Relaxed structures: C2/m PaOBr3(10-1) on Pnma Sb2S3(101)

1 cell of PaOBr3(10-1) on 1 of Sb2S3(101), with [010] along [010]; the film is strained by +4.6% and −4.0% in the plane and −1.1% along its normal. The learned potential PET-MAD placed the film on the substrate, for up to three pairs of terminations. DFT then relaxed up to 6 Å on each side of the interface, with the rest of the substrate held and the rest of the film rigid, and the same atoms of each slab alone.

The interface (24 Br, 8 O, 8 Pa, 36 S and 24 Sb atoms), relaxed in r2SCAN+rVV10:
100
Lattice="3.8389 0 0 0 16.0262 0 0 0 60.48" pbc="T T F"
S 2.878 14.323 7.892
S 0.963 11.507 9.211
Sb 0.959 13.998 9.469
S 0.954 8.05 9.609
Sb 2.872 6.458 9.962
Sb 2.887 10.725 10.903
S 0.957 4.126 10.98
Sb 2.879 2.115 11.462
S 2.88 12.975 11.862
S 0.958 0.448 12.247
S 2.874 6.793 12.422
S 0.963 10.221 12.988
Sb 0.95 5.087 13.242
S 2.881 3.066 13.719
Sb 0.956 12.537 13.821
Sb 0.96 0.814 14.758
S 2.879 15.173 14.897
Sb 2.879 9.296 15.217
S 2.879 11.801 15.543
S 2.879 6.206 15.87
S 0.96 9.19 16.887
S 0.96 3.594 17.214
Sb 0.96 6.1 17.54
S 0.96 0.222 17.86
Sb 2.879 14.581 17.999
Sb 2.879 2.832 18.923
S 0.96 12.333 19.006
Sb 2.879 10.304 19.475
S 2.879 5.137 19.808
S 0.96 8.61 20.271
S 2.879 14.956 20.498
S 0.96 2.402 20.961
Sb 0.96 13.263 21.294
Sb 0.96 4.708 21.846
S 2.879 11.233 21.763
Sb 0.96 8.985 22.77
S 2.879 7.317 22.908
Sb 2.879 1.44 23.229
S 2.879 3.946 23.555
S 2.879 14.377 23.881
S 0.96 1.334 24.899
S 0.96 11.765 25.225
Sb 0.96 14.271 25.551
S 0.96 8.393 25.872
Sb 2.879 6.726 26.01
S 0.963 4.457 26.946
Sb 2.883 11.045 27.018
Sb 2.884 2.404 27.382
S 2.881 13.392 27.77
S 0.967 0.728 28.263
S 2.882 7.092 28.52
S 0.961 10.707 29.05
Sb 0.962 5.378 29.22
S 2.885 3.362 29.633
Sb 0.959 13.032 29.831
Sb 0.981 1.195 30.722
S 2.897 15.646 31.136
S 2.882 12.453 31.602
Sb 2.886 10.013 31.87
Br 1.122 6.626 32.706
Br 3.014 3.35 32.92
S 0.966 10.178 33.481
Pa 3.039 5.454 34.577
Br 1.126 0.967 35.264
O 1.121 4.991 35.351
Br 3.036 7.724 35.947
O 3.042 3.617 36.131
Pa 1.124 3.083 36.893
Br 1.236 10.979 37.318
Br 3.153 14.23 37.419
Br 3.044 1.729 38.575
Br 1.133 5.083 38.651
Pa 1.23 12.925 39.158
Br 3.148 8.096 39.839
O 3.152 12.4 39.944
O 1.23 10.842 40.553
Br 1.244 15.134 40.659
Pa 3.146 10.309 41.332
Br 1.233 5.684 42.14
Br 3.15 2.323 42.156
Br 1.236 9.008 43.082
Br 3.151 12.387 43.077
Pa 3.15 4.4 43.894
Br 1.229 15.598 44.576
O 1.233 3.876 44.681
O 3.149 2.317 45.29
Br 3.163 6.61 45.396
Pa 1.227 1.784 46.069
Br 1.385 9.546 46.701
Br 3.257 12.954 46.696
Br 3.159 0.448 47.829
Br 1.247 3.775 47.875
Pa 1.327 11.588 48.423
Br 3.259 6.974 49.237
O 3.247 11.049 49.203
Br 1.337 13.724 50.04
O 1.326 9.655 50.097
Pa 3.239 9.106 50.855
Br 1.333 7.704 52.586
Br 3.255 11.133 52.602

The strained slab of C2/m PaOBr3(10-1) alone (24 Br, 8 O and 8 Pa atoms), relaxed in r2SCAN+rVV10:
40
Lattice="3.8389 0 0 0 16.0262 0 0 0 33.6" pbc="T T F"
Br 3.345 3.5 6.787
Br 1.424 6.879 6.914
Pa 3.343 5.466 8.587
O 1.423 4.942 9.336
Br 1.42 0.985 9.358
O 3.341 3.632 10.195
Br 3.343 7.543 10.253
Pa 1.421 3.117 10.958
Br 1.279 10.924 11.517
Br 3.193 14.202 11.627
Br 3.34 1.765 12.664
Br 1.409 5.097 12.736
Pa 1.271 12.878 13.352
Br 3.189 8.05 14.033
O 3.192 12.354 14.138
O 1.27 10.795 14.747
Br 1.284 15.088 14.854
Pa 3.187 10.262 15.527
Br 1.273 5.638 16.334
Br 3.191 2.276 16.35
Br 1.277 8.962 17.276
Br 3.191 12.341 17.271
Pa 3.19 4.354 18.089
Br 1.269 15.551 18.77
O 1.273 3.829 18.875
O 3.19 2.271 19.484
Br 3.204 6.563 19.59
Pa 1.267 1.738 20.264
Br 1.426 9.499 20.896
Br 3.298 12.908 20.891
Br 3.2 0.401 22.024
Br 1.287 3.728 22.07
Pa 1.367 11.542 22.618
Br 3.3 6.927 23.431
O 3.287 11.003 23.397
Br 1.377 13.677 24.234
O 1.366 9.608 24.291
Pa 3.279 9.059 25.049
Br 1.374 7.657 26.781
Br 3.296 11.087 26.797
